Relaxed structures from a DFT study of Sc in place of Ga paired with Sc in place of Ga at the 180° domain wall on (21-30) in wurtzite GaN

They can include metastable forms and reference structures, such as a clean host or a free molecule. Learned potentials proposed many of the starting structures, and made any amorphous part.

The defect with the wall at one place (Ga106N108Sc2), relaxed in r2SCAN+rVV10:
216
Lattice="10.3488 0 0 0 8.4054 0 -0.0001 2.9988 28.1843" pbc="T T T"
N 2.778 0.243 0.39
N 7.952 0.244 0.388
Ga 4.752 0.26 0.396
Ga 9.927 0.259 0.397
N 0.191 2.028 0.74
Ga 2.166 2.011 0.742
N 5.363 2.029 0.738
Ga 7.339 2.012 0.738
N 2.772 5.657 1.439
Ga 4.751 5.662 1.449
N 7.947 5.658 1.437
Ga 9.926 5.662 1.45
Ga 2.142 7.442 1.744
Ga 7.317 7.442 1.74
N 0.205 7.45 1.755
N 5.379 7.451 1.754
Ga 9.903 2.65 2.441
N 2.787 2.652 2.45
Ga 4.727 2.65 2.441
N 7.962 2.654 2.442
N 0.201 4.441 2.797
Ga 2.143 4.447 2.789
N 5.375 4.441 2.796
Ga 7.317 4.447 2.784
N 2.781 8.053 3.482
Ga 4.727 8.056 3.486
N 7.956 8.054 3.477
Ga 9.902 8.056 3.486
N 0.196 1.448 3.826
Ga 2.142 1.444 3.831
N 5.369 1.448 3.826
Ga 7.316 1.446 3.819
N 2.781 5.047 4.525
Ga 4.728 5.048 4.526
N 7.957 5.048 4.517
Ga 9.903 5.048 4.526
N 0.195 6.847 4.862
Ga 2.144 6.849 4.862
N 5.369 6.848 4.861
Ga 7.318 6.848 4.855
N 7.957 2.054 5.54
N 2.781 2.049 5.561
Ga 4.728 2.05 5.554
Ga 9.905 2.049 5.553
N 0.195 3.847 5.907
Ga 2.143 3.848 5.909
N 5.368 3.848 5.907
Ga 7.317 3.85 5.898
N 2.781 7.449 6.596
Ga 4.729 7.449 6.592
Ga 9.904 7.449 6.593
N 7.956 7.451 6.585
N 0.197 0.843 6.93
Ga 2.143 0.843 6.942
N 5.366 0.845 6.933
Ga 7.314 0.847 6.909
N 2.781 4.449 7.643
Ga 9.905 4.449 7.639
Ga 4.731 4.45 7.639
N 7.956 4.454 7.628
Ga 2.137 6.25 7.978
N 0.191 6.251 7.98
N 5.369 6.253 7.976
Ga 7.317 6.253 7.968
N 7.961 1.454 8.618
N 2.778 1.442 8.676
Ga 9.907 1.448 8.654
Ga 4.723 1.452 8.661
N 0.193 3.242 9.019
Ga 2.137 3.239 9.019
N 5.369 3.244 9.02
Ga 7.318 3.239 8.996
Ga 9.907 6.849 9.72
N 2.782 6.855 9.71
Ga 4.722 6.858 9.707
N 7.96 6.866 9.703
N 0.204 8.651 10.039
N 5.37 8.653 10.04
Ga 7.308 8.672 9.996
Ga 2.146 8.648 10.074
N 7.973 3.859 10.715
N 2.784 3.832 10.758
Ga 9.911 3.849 10.761
Ga 4.719 3.852 10.756
Ga 7.318 5.62 11.026
N 0.201 5.63 11.061
Ga 2.177 5.63 11.063
N 5.335 5.643 11.054
Ga 9.889 9.295 11.725
N 7.93 9.362 11.652
N 2.81 9.255 11.783
Ga 4.783 9.297 11.76
N 0.189 2.645 12.134
Ga 2.168 2.617 12.13
N 5.36 2.671 12.13
Ga 7.333 2.688 12.095
N 7.382 6.1 12.884
N 2.255 6.246 12.912
Ga 5.422 6.206 12.911
Ga 0.256 6.259 12.892
Sc 7.862 8.037 13.216
N 9.959 8.013 13.157
Ga 2.911 8.006 13.266
N 4.942 8.041 13.258
N 2.238 3.244 13.971
N 7.411 3.223 13.973
Ga 0.257 3.284 13.979
Ga 5.436 3.254 13.986
Ga 2.857 5.034 14.285
N 4.794 5.04 14.304
Ga 8.05 5.005 14.288
N 9.992 5.075 14.29
Sc 0.248 8.645 14.978
N 2.324 8.639 14.981
Ga 5.461 8.658 15.037
N 7.408 8.679 15.127
Ga 2.884 2.049 15.336
N 4.823 2.051 15.353
Ga 8.027 2.077 15.384
N 9.958 2.151 15.373
N 2.227 5.637 16.031
Ga 5.458 5.637 16.038
N 7.403 5.627 16.03
Ga 0.277 5.622 16.06
Ga 2.883 7.431 16.392
N 4.828 7.434 16.4
Ga 8.028 7.419 16.448
N 9.963 7.378 16.476
N 2.232 2.636 17.077
Ga 5.455 2.647 17.096
Ga 0.283 2.657 17.108
N 7.395 2.66 17.119
Ga 2.865 4.442 17.424
N 4.812 4.447 17.428
Ga 8.042 4.451 17.441
N 9.99 4.442 17.455
N 2.23 8.04 18.121
Ga 5.455 8.042 18.137
Ga 0.279 8.028 18.159
N 7.396 8.04 18.167
Ga 2.865 9.843 18.467
N 4.813 9.844 18.469
Ga 8.039 9.844 18.479
N 9.991 9.838 18.474
Ga 0.28 5.048 19.178
N 2.228 5.042 19.159
Ga 5.453 5.045 19.163
N 7.401 5.05 19.172
Ga 2.866 6.842 19.512
N 4.812 6.842 19.516
Ga 8.043 6.843 19.538
N 9.99 6.84 19.546
Ga 0.278 10.444 20.207
N 2.227 10.445 20.199
Ga 5.453 10.445 20.203
N 7.402 10.447 20.21
Ga 2.866 3.84 20.543
N 4.814 3.841 20.544
Ga 8.04 3.841 20.549
N 9.989 3.839 20.552
N 2.229 7.446 21.243
Ga 5.452 7.445 21.246
Ga 0.282 7.446 21.262
N 7.399 7.447 21.26
Ga 2.866 9.246 21.585
N 4.814 9.246 21.587
Ga 8.04 9.246 21.593
N 9.989 9.246 21.594
Ga 0.278 4.441 22.282
N 2.227 4.443 22.274
Ga 5.453 4.442 22.276
N 7.401 4.444 22.279
Ga 2.867 6.242 22.625
N 4.814 6.24 22.625
Ga 8.04 6.241 22.634
N 9.988 6.239 22.636
Ga 0.277 9.848 23.324
N 2.227 9.847 23.318
Ga 5.451 9.847 23.32
N 7.4 9.848 23.323
Ga 2.868 3.242 23.655
N 4.814 3.243 23.659
Ga 8.042 3.243 23.658
N 9.988 3.243 23.664
Ga 0.279 6.845 24.36
N 2.227 6.842 24.354
Ga 5.453 6.846 24.353
N 7.4 6.843 24.36
Ga 2.868 8.64 24.695
N 4.814 8.643 24.701
Ga 8.042 8.64 24.697
N 9.989 8.643 24.704
Ga 0.279 3.843 25.397
N 2.221 3.849 25.385
Ga 5.453 3.843 25.394
N 7.395 3.85 25.387
Ga 2.868 5.64 25.74
N 4.808 5.638 25.733
Ga 8.042 5.64 25.742
N 9.983 5.637 25.738
N 2.217 9.245 26.427
N 7.391 9.246 26.428
Ga 0.279 9.254 26.441
Ga 5.453 9.254 26.439
Ga 2.844 11.034 26.733
N 4.823 11.038 26.743
Ga 8.019 11.034 26.733
N 9.998 11.038 26.745
Ga 0.257 6.279 27.443
N 2.232 6.261 27.444
Ga 5.43 6.279 27.44
N 7.405 6.262 27.443
Ga 2.843 8.031 27.786
N 4.817 8.047 27.793
Ga 8.018 8.031 27.785
N 9.993 8.046 27.794

The defect with the wall at one place (Ga106N108Sc2), relaxed in r2SCAN+rVV10:
216
Lattice="10.3488 0 0 0 8.4054 0 -0.0001 2.9988 28.1843" pbc="T T T"
N 2.779 0.243 0.389
N 7.953 0.244 0.389
Ga 4.753 0.259 0.397
Ga 9.928 0.26 0.397
N 0.192 2.028 0.738
Ga 2.167 2.011 0.742
N 5.364 2.029 0.739
Ga 7.339 2.011 0.739
N 2.773 5.657 1.438
Ga 4.752 5.662 1.449
N 7.947 5.658 1.436
Ga 9.927 5.662 1.448
Ga 2.143 7.442 1.743
Ga 7.317 7.442 1.741
N 0.206 7.45 1.753
N 5.379 7.45 1.755
Ga 4.728 2.65 2.442
Ga 9.903 2.65 2.438
N 2.788 2.652 2.449
N 7.963 2.653 2.443
N 0.202 4.44 2.793
Ga 2.144 4.447 2.787
N 5.375 4.441 2.796
Ga 7.318 4.447 2.783
N 2.783 8.053 3.481
Ga 4.728 8.055 3.487
N 7.957 8.053 3.477
Ga 9.903 8.055 3.484
N 0.197 1.447 3.821
Ga 2.144 1.444 3.829
N 5.37 1.448 3.828
Ga 7.317 1.445 3.82
N 2.783 5.048 4.522
Ga 4.729 5.048 4.526
N 7.957 5.048 4.516
Ga 9.904 5.048 4.521
N 0.196 6.847 4.858
Ga 2.145 6.849 4.862
N 5.37 6.848 4.864
Ga 7.319 6.847 4.856
Ga 9.905 2.048 5.547
N 7.957 2.052 5.543
N 2.783 2.049 5.558
Ga 4.73 2.048 5.558
N 0.196 3.846 5.9
Ga 2.144 3.848 5.904
N 5.369 3.847 5.906
Ga 7.318 3.849 5.896
N 2.782 7.449 6.596
Ga 4.73 7.449 6.597
N 7.957 7.449 6.586
Ga 9.906 7.449 6.587
N 0.199 0.843 6.92
Ga 2.146 0.845 6.938
N 5.367 0.845 6.941
Ga 7.314 0.844 6.915
N 2.782 4.449 7.636
Ga 4.73 4.449 7.638
Ga 9.905 4.448 7.629
N 7.957 4.452 7.625
N 0.194 6.247 7.971
Ga 2.143 6.249 7.98
N 5.37 6.25 7.983
Ga 7.319 6.251 7.973
Ga 9.904 1.446 8.642
N 7.956 1.45 8.629
N 2.785 1.448 8.671
Ga 4.731 1.448 8.676
N 0.195 3.24 9.007
Ga 2.141 3.246 9.015
N 5.368 3.249 9.021
Ga 7.315 3.241 8.995
N 2.784 6.846 9.713
Ga 4.73 6.855 9.714
N 7.954 6.857 9.707
Ga 9.905 6.852 9.7
Ga 2.149 8.646 10.048
N 0.208 8.652 10.011
Ga 7.311 8.666 10.012
N 5.362 8.655 10.069
N 2.789 3.848 10.748
Ga 9.902 3.839 10.739
N 7.959 3.856 10.713
Ga 4.728 3.849 10.759
N 0.21 5.625 11.06
Ga 2.148 5.642 11.1
Ga 7.305 5.629 11.074
N 5.362 5.65 11.104
N 7.994 9.336 11.678
Ga 9.917 9.291 11.721
N 2.78 9.245 11.798
Ga 4.728 9.261 11.82
Ga 2.17 2.639 12.109
N 5.353 2.648 12.123
N 0.194 2.658 12.118
Ga 7.336 2.668 12.085
N 7.964 6.131 12.787
Ga 9.93 6.223 12.767
N 2.76 6.26 12.821
Ga 4.748 6.288 12.826
N 0.122 8.027 13.058
Ga 2.137 8.031 13.156
Sc 7.448 8.047 13.177
N 5.35 8.062 13.197
N 2.243 3.239 13.959
N 7.398 3.219 13.962
Ga 0.268 3.29 13.968
Ga 5.427 3.262 13.968
Ga 2.841 5.014 14.318
N 4.816 5.036 14.315
Ga 8.04 4.977 14.323
N 10.019 5.061 14.322
Sc 0.149 8.645 15.019
N 2.251 8.643 14.997
Ga 5.46 8.661 15.043
N 7.479 8.676 15.139
Ga 2.873 2.028 15.32
N 4.819 2.045 15.343
Ga 8.03 2.091 15.385
N 9.956 2.175 15.373
N 2.229 5.641 16.038
Ga 5.455 5.64 16.027
N 7.397 5.628 16.036
Ga 0.285 5.615 16.066
Ga 2.871 7.443 16.37
N 4.823 7.441 16.39
Ga 8.031 7.409 16.469
N 9.957 7.351 16.509
N 2.238 2.638 17.069
Ga 0.289 2.66 17.109
Ga 5.448 2.65 17.09
N 7.39 2.663 17.118
Ga 2.87 4.44 17.427
Ga 8.044 4.449 17.45
N 4.815 4.451 17.427
N 9.991 4.438 17.465
N 2.235 8.039 18.118
Ga 5.448 8.044 18.136
Ga 0.286 8.024 18.172
N 7.389 8.04 18.176
Ga 2.864 9.843 18.462
N 4.812 9.846 18.467
Ga 8.038 9.844 18.478
N 9.991 9.836 18.472
Ga 0.28 5.048 19.183
N 2.229 5.042 19.16
Ga 5.454 5.045 19.162
N 7.402 5.051 19.175
Ga 2.867 6.842 19.51
N 4.812 6.842 19.515
Ga 8.043 6.843 19.545
N 9.991 6.838 19.557
Ga 0.278 10.444 20.207
N 2.227 10.445 20.197
Ga 5.454 10.446 20.201
N 7.402 10.447 20.21
Ga 2.867 3.84 20.544
N 4.815 3.841 20.544
Ga 8.041 3.841 20.552
N 9.989 3.837 20.556
N 2.23 7.446 21.243
Ga 5.452 7.445 21.246
Ga 0.283 7.446 21.269
N 7.399 7.447 21.265
Ga 2.867 9.247 21.584
N 4.815 9.247 21.585
Ga 8.04 9.247 21.595
N 9.989 9.247 21.595
Ga 0.279 4.441 22.285
N 2.228 4.443 22.275
Ga 5.453 4.442 22.277
N 7.401 4.444 22.282
Ga 2.868 6.242 22.625
N 4.814 6.241 22.626
Ga 8.041 6.241 22.637
N 9.989 6.238 22.64
Ga 0.278 9.848 23.325
N 2.228 9.848 23.317
Ga 5.452 9.847 23.32
N 7.401 9.849 23.324
Ga 2.869 3.242 23.656
N 4.814 3.243 23.66
Ga 8.042 3.243 23.66
N 9.989 3.242 23.666
Ga 0.28 6.845 24.362
N 2.228 6.843 24.355
Ga 5.454 6.846 24.354
N 7.4 6.843 24.362
Ga 2.869 8.64 24.694
N 4.815 8.643 24.701
Ga 8.043 8.64 24.698
N 9.989 8.643 24.704
Ga 0.279 3.844 25.399
N 2.222 3.85 25.386
Ga 5.453 3.843 25.395
N 7.395 3.85 25.389
Ga 2.869 5.64 25.74
N 4.809 5.638 25.734
Ga 8.043 5.64 25.744
N 9.983 5.637 25.739
N 2.218 9.245 26.426
N 7.391 9.246 26.429
Ga 0.28 9.254 26.441
Ga 5.454 9.254 26.439
Ga 2.845 11.034 26.733
N 4.824 11.038 26.744
Ga 8.019 11.034 26.734
N 9.999 11.038 26.745
Ga 0.258 6.279 27.443
N 2.233 6.261 27.443
Ga 5.43 6.279 27.441
N 7.405 6.262 27.444
Ga 2.844 8.031 27.785
N 4.819 8.047 27.792
Ga 8.018 8.031 27.785
N 9.993 8.046 27.793

The defect with the wall at one place (Ga106N108Sc2), relaxed in r2SCAN+rVV10:
216
Lattice="10.3488 0 0 0 8.4054 0 -0.0001 2.9988 28.1843" pbc="T T T"
N 2.782 0.243 0.392
N 7.956 0.244 0.392
Ga 4.756 0.259 0.399
Ga 9.931 0.26 0.399
N 0.195 2.028 0.74
Ga 2.17 2.011 0.743
N 5.367 2.029 0.741
Ga 7.343 2.011 0.741
N 2.777 5.657 1.441
N 7.951 5.658 1.439
Ga 4.755 5.662 1.452
Ga 9.93 5.662 1.45
Ga 2.147 7.442 1.746
Ga 7.321 7.442 1.744
N 0.209 7.45 1.756
N 5.383 7.45 1.758
Ga 4.732 2.65 2.444
N 7.966 2.653 2.445
Ga 9.907 2.65 2.44
N 2.792 2.652 2.45
N 0.205 4.44 2.796
Ga 2.147 4.447 2.789
N 5.379 4.441 2.799
Ga 7.321 4.447 2.785
N 2.786 8.052 3.484
Ga 4.732 8.055 3.49
N 7.96 8.053 3.48
Ga 9.907 8.055 3.486
N 0.2 1.447 3.822
Ga 2.147 1.444 3.83
N 5.373 1.448 3.83
Ga 7.32 1.445 3.822
N 2.786 5.047 4.525
Ga 4.732 5.048 4.529
N 7.961 5.048 4.518
Ga 9.907 5.048 4.524
N 0.2 6.847 4.86
Ga 2.149 6.849 4.865
N 5.373 6.848 4.867
Ga 7.323 6.847 4.859
Ga 9.909 2.049 5.547
N 7.961 2.053 5.544
N 2.786 2.05 5.559
Ga 4.733 2.048 5.559
N 0.199 3.846 5.903
Ga 2.147 3.848 5.908
N 5.373 3.847 5.91
Ga 7.321 3.85 5.9
N 2.786 7.449 6.599
Ga 4.734 7.449 6.6
N 7.96 7.449 6.59
Ga 9.909 7.448 6.59
N 0.202 0.843 6.919
Ga 2.149 0.845 6.938
N 5.37 0.845 6.941
Ga 7.317 0.845 6.915
N 2.785 4.449 7.641
Ga 4.734 4.45 7.641
Ga 9.908 4.449 7.632
N 7.96 4.453 7.628
N 0.198 6.248 7.974
Ga 2.147 6.249 7.984
N 5.374 6.251 7.988
Ga 7.323 6.251 7.977
Ga 9.906 1.446 8.64
N 7.959 1.451 8.628
N 2.788 1.448 8.67
Ga 4.733 1.448 8.674
N 0.199 3.239 9.009
Ga 2.147 3.245 9.022
N 5.372 3.248 9.025
Ga 7.32 3.242 9.001
N 2.788 6.849 9.718
Ga 4.736 6.852 9.722
N 7.958 6.859 9.713
Ga 9.911 6.851 9.707
N 0.211 8.656 10.008
Ga 2.152 8.652 10.049
Ga 7.314 8.671 10.012
N 5.365 8.657 10.067
Ga 9.905 3.841 10.735
N 7.958 3.852 10.719
N 2.786 3.839 10.758
Ga 4.73 3.85 10.757
N 0.211 5.628 11.067
Ga 2.152 5.64 11.094
Ga 7.311 5.63 11.075
N 5.362 5.652 11.115
N 7.992 9.345 11.675
Ga 9.918 9.287 11.716
N 2.777 9.254 11.795
Ga 4.729 9.252 11.815
N 5.371 2.649 12.146
N 0.204 2.662 12.149
Ga 7.315 2.675 12.118
Ga 2.146 2.65 12.157
N 7.993 6.114 12.812
N 2.78 6.245 12.842
Ga 9.919 6.199 12.8
Ga 4.727 6.262 12.864
N 0.119 8.02 13.047
Ga 2.139 8.034 13.141
Sc 7.452 8.05 13.165
N 5.35 8.053 13.188
N 7.93 3.228 13.863
N 2.784 3.254 13.87
Ga 4.759 3.275 13.866
Ga 9.909 3.313 13.861
Ga 2.173 5.028 14.217
Ga 7.332 5 14.217
N 0.202 5.071 14.223
N 5.357 5.051 14.226
Sc 0.152 8.648 15.008
N 2.251 8.633 14.987
Ga 5.463 8.664 15.029
N 7.479 8.668 15.126
Ga 2.852 2.001 15.358
N 4.84 2.03 15.364
Ga 8.019 2.066 15.418
N 9.985 2.159 15.398
Ga 0.265 5.621 16.1
N 2.247 5.642 16.062
N 7.406 5.632 16.066
Ga 5.43 5.651 16.076
Ga 2.873 7.435 16.364
N 4.821 7.45 16.387
Ga 8.032 7.404 16.464
N 9.955 7.358 16.506
N 2.238 2.639 17.08
Ga 5.452 2.648 17.084
Ga 0.295 2.661 17.11
N 7.39 2.665 17.124
Ga 2.872 4.44 17.425
N 4.811 4.441 17.436
Ga 8.048 4.45 17.445
N 9.99 4.433 17.472
N 2.239 8.04 18.115
Ga 5.452 8.049 18.137
Ga 0.29 8.028 18.172
N 7.393 8.043 18.173
Ga 2.871 9.84 18.471
N 4.816 9.849 18.471
Ga 8.044 9.843 18.485
N 9.995 9.838 18.477
Ga 0.285 5.048 19.19
N 2.232 5.04 19.163
Ga 5.459 5.044 19.17
N 7.406 5.049 19.178
Ga 2.869 6.841 19.508
N 4.815 6.842 19.513
Ga 8.045 6.843 19.542
N 9.994 6.84 19.555
Ga 0.281 10.444 20.211
N 2.23 10.445 20.201
Ga 5.458 10.447 20.204
N 7.406 10.448 20.213
Ga 2.87 3.841 20.547
N 4.819 3.841 20.548
Ga 8.045 3.842 20.555
N 9.993 3.837 20.56
N 2.234 7.445 21.243
Ga 5.455 7.445 21.246
Ga 0.286 7.446 21.27
N 7.402 7.447 21.264
Ga 2.87 9.246 21.587
N 4.818 9.246 21.588
Ga 8.044 9.247 21.597
N 9.993 9.246 21.598
Ga 0.283 4.441 22.288
N 2.231 4.443 22.278
Ga 5.457 4.442 22.28
N 7.405 4.444 22.285
Ga 2.871 6.242 22.626
N 4.818 6.241 22.627
Ga 8.044 6.242 22.638
N 9.992 6.238 22.641
Ga 0.282 9.848 23.328
N 2.231 9.847 23.32
Ga 5.455 9.847 23.322
N 7.404 9.849 23.326
Ga 2.872 3.242 23.659
N 4.818 3.243 23.662
Ga 8.046 3.243 23.663
N 9.992 3.242 23.669
Ga 0.284 6.845 24.364
N 2.231 6.843 24.356
Ga 5.457 6.846 24.356
N 7.404 6.843 24.363
Ga 2.873 8.64 24.697
N 4.818 8.643 24.703
Ga 8.047 8.64 24.701
N 9.993 8.643 24.707
Ga 0.283 3.844 25.401
N 2.225 3.85 25.388
Ga 5.457 3.843 25.398
N 7.399 3.85 25.391
Ga 2.873 5.641 25.742
N 4.813 5.638 25.735
Ga 8.046 5.64 25.746
N 9.987 5.637 25.741
N 2.221 9.245 26.429
N 7.395 9.246 26.431
Ga 0.283 9.254 26.443
Ga 5.457 9.254 26.441
Ga 2.849 11.034 26.735
N 4.828 11.038 26.746
Ga 8.023 11.034 26.736
N 10.002 11.038 26.748
Ga 0.262 6.279 27.445
N 2.237 6.261 27.445
Ga 5.434 6.279 27.443
N 7.409 6.262 27.446
Ga 2.848 8.031 27.788
N 4.822 8.047 27.795
Ga 8.022 8.031 27.788
N 9.997 8.046 27.795

The defect with the wall at one place (Ga106N108Sc2), relaxed in r2SCAN+rVV10:
216
Lattice="10.3488 0 0 0 8.4054 0 -0.0001 2.9988 28.1843" pbc="T T T"
N 2.782 0.243 0.392
N 7.956 0.244 0.39
Ga 4.757 0.26 0.398
Ga 9.931 0.26 0.399
N 0.195 2.028 0.741
Ga 2.17 2.011 0.744
N 5.367 2.029 0.74
Ga 7.343 2.012 0.741
N 2.777 5.657 1.441
N 7.95 5.658 1.439
Ga 4.756 5.662 1.451
Ga 9.93 5.662 1.451
Ga 2.147 7.442 1.745
Ga 7.321 7.442 1.743
N 0.209 7.45 1.755
N 5.383 7.451 1.757
Ga 4.732 2.65 2.443
N 7.966 2.653 2.446
Ga 9.906 2.65 2.441
N 2.792 2.652 2.45
N 0.205 4.44 2.796
Ga 2.147 4.447 2.789
N 5.379 4.441 2.799
Ga 7.321 4.447 2.786
N 2.786 8.053 3.483
Ga 4.732 8.056 3.489
N 7.96 8.053 3.479
Ga 9.906 8.056 3.486
N 0.2 1.448 3.824
Ga 2.147 1.445 3.83
N 5.373 1.448 3.829
Ga 7.32 1.445 3.824
N 2.786 5.048 4.524
Ga 4.732 5.048 4.528
N 7.96 5.048 4.52
Ga 9.907 5.048 4.525
N 0.199 6.847 4.86
Ga 2.148 6.849 4.863
N 5.373 6.848 4.866
Ga 7.322 6.848 4.859
Ga 9.908 2.049 5.55
N 7.96 2.052 5.548
N 2.786 2.05 5.558
Ga 4.733 2.049 5.559
N 0.199 3.847 5.904
Ga 2.147 3.849 5.907
N 5.373 3.848 5.909
Ga 7.321 3.849 5.902
N 2.786 7.45 6.597
Ga 4.733 7.45 6.598
N 7.96 7.449 6.59
Ga 9.909 7.449 6.59
N 0.201 0.844 6.923
Ga 2.148 0.846 6.937
N 5.371 0.845 6.94
Ga 7.318 0.845 6.921
N 2.785 4.45 7.64
Ga 4.733 4.45 7.64
Ga 9.908 4.449 7.634
N 7.96 4.452 7.631
N 0.198 6.249 7.973
Ga 2.146 6.25 7.981
N 5.373 6.251 7.984
Ga 7.322 6.251 7.976
Ga 9.905 1.448 8.646
N 7.958 1.45 8.637
N 2.788 1.449 8.667
Ga 4.733 1.449 8.672
N 0.198 3.24 9.012
Ga 2.147 3.245 9.021
N 5.371 3.248 9.025
Ga 7.32 3.242 9.006
N 2.787 6.852 9.714
Ga 4.734 6.853 9.717
N 7.958 6.857 9.709
Ga 9.909 6.852 9.704
N 0.203 8.656 10.016
Ga 2.145 8.654 10.047
Ga 7.321 8.667 10.025
N 5.369 8.656 10.063
N 7.958 3.848 10.729
Ga 9.906 3.839 10.742
N 2.787 3.844 10.756
Ga 4.735 3.849 10.76
N 0.205 5.63 11.065
Ga 2.145 5.643 11.087
Ga 7.317 5.633 11.076
N 5.367 5.654 11.106
N 7.986 9.318 11.708
Ga 9.92 9.276 11.736
N 2.772 9.262 11.783
Ga 4.716 9.265 11.791
Ga 2.141 2.653 12.145
Ga 7.322 2.668 12.124
N 0.196 2.663 12.154
N 5.372 2.653 12.153
N 7.991 6.139 12.81
N 2.776 6.239 12.831
Ga 4.715 6.241 12.848
Ga 9.922 6.213 12.8
N 0.191 8.017 13.056
Ga 2.138 8.038 13.147
Sc 7.351 8.05 13.205
N 5.275 8.057 13.203
N 2.805 3.25 13.88
N 7.956 3.215 13.894
Ga 4.742 3.257 13.899
Ga 9.899 3.286 13.896
Ga 2.163 5.036 14.198
N 5.362 5.046 14.213
Ga 7.343 5.006 14.205
N 0.189 5.068 14.211
N 2.658 8.655 14.927
Ga 4.689 8.69 14.918
N 7.989 8.682 15.027
Sc 10.087 8.659 14.968
N 5.344 2.044 15.272
Ga 7.343 2.031 15.292
Ga 2.178 2.084 15.273
N 0.218 2.191 15.301
Ga 0.267 5.602 16.089
N 2.24 5.619 16.054
N 7.411 5.645 16.05
Ga 5.432 5.673 16.055
Ga 2.817 7.398 16.424
N 4.79 7.441 16.401
N 10.019 7.334 16.533
Ga 8.061 7.401 16.459
N 2.265 2.647 17.131
Ga 5.423 2.66 17.121
N 7.399 2.66 17.123
Ga 0.282 2.671 17.158
Ga 2.881 4.438 17.429
Ga 8.038 4.441 17.424
N 4.816 4.459 17.426
N 9.976 4.432 17.47
N 2.231 8.043 18.145
Ga 5.455 8.048 18.111
N 7.396 8.045 18.146
Ga 0.292 8.024 18.189
Ga 2.878 9.838 18.477
N 4.818 9.84 18.475
Ga 8.042 9.846 18.464
N 9.989 9.829 18.482
N 2.232 5.046 19.164
N 7.407 5.048 19.165
Ga 0.283 5.051 19.188
Ga 5.463 5.051 19.166
Ga 2.877 6.839 19.524
N 4.822 6.849 19.508
Ga 8.042 6.843 19.53
N 9.988 6.837 19.566
Ga 0.283 10.442 20.217
N 2.231 10.443 20.208
Ga 5.463 10.446 20.207
N 7.409 10.445 20.205
Ga 2.869 3.84 20.545
N 4.819 3.842 20.541
Ga 8.044 3.841 20.545
N 9.993 3.836 20.557
Ga 5.457 7.447 21.243
Ga 0.286 7.444 21.275
N 2.234 7.446 21.251
N 7.403 7.447 21.255
Ga 2.871 9.246 21.593
N 4.819 9.247 21.588
Ga 8.044 9.247 21.591
N 9.993 9.245 21.6
Ga 0.283 4.44 22.287
N 2.232 4.443 22.278
Ga 5.457 4.442 22.276
N 7.405 4.443 22.277
Ga 2.872 6.241 22.63
N 4.819 6.242 22.624
Ga 8.044 6.241 22.631
N 9.992 6.236 22.644
Ga 0.282 9.848 23.33
N 2.231 9.848 23.324
Ga 5.456 9.847 23.322
N 7.405 9.848 23.323
Ga 2.872 3.242 23.659
N 4.819 3.243 23.66
Ga 8.046 3.243 23.658
N 9.992 3.242 23.668
Ga 0.284 6.844 24.366
N 2.231 6.842 24.359
Ga 5.457 6.846 24.354
N 7.404 6.843 24.359
Ga 2.873 8.64 24.699
N 4.819 8.643 24.703
Ga 8.046 8.64 24.698
N 9.993 8.642 24.708
Ga 0.283 3.843 25.401
N 2.225 3.849 25.388
Ga 5.457 3.844 25.396
N 7.399 3.85 25.388
Ga 2.873 5.64 25.744
N 4.813 5.638 25.734
Ga 8.046 5.64 25.744
N 9.987 5.637 25.742
N 2.221 9.245 26.43
N 7.395 9.245 26.429
Ga 0.283 9.254 26.444
Ga 5.457 9.254 26.441
Ga 2.849 11.034 26.735
N 4.828 11.039 26.745
Ga 8.023 11.034 26.734
N 10.002 11.037 26.747
Ga 0.261 6.279 27.446
N 2.237 6.261 27.446
Ga 5.434 6.279 27.442
N 7.409 6.262 27.444
Ga 2.848 8.031 27.788
N 4.822 8.047 27.794
Ga 8.022 8.031 27.787
N 9.997 8.046 27.796
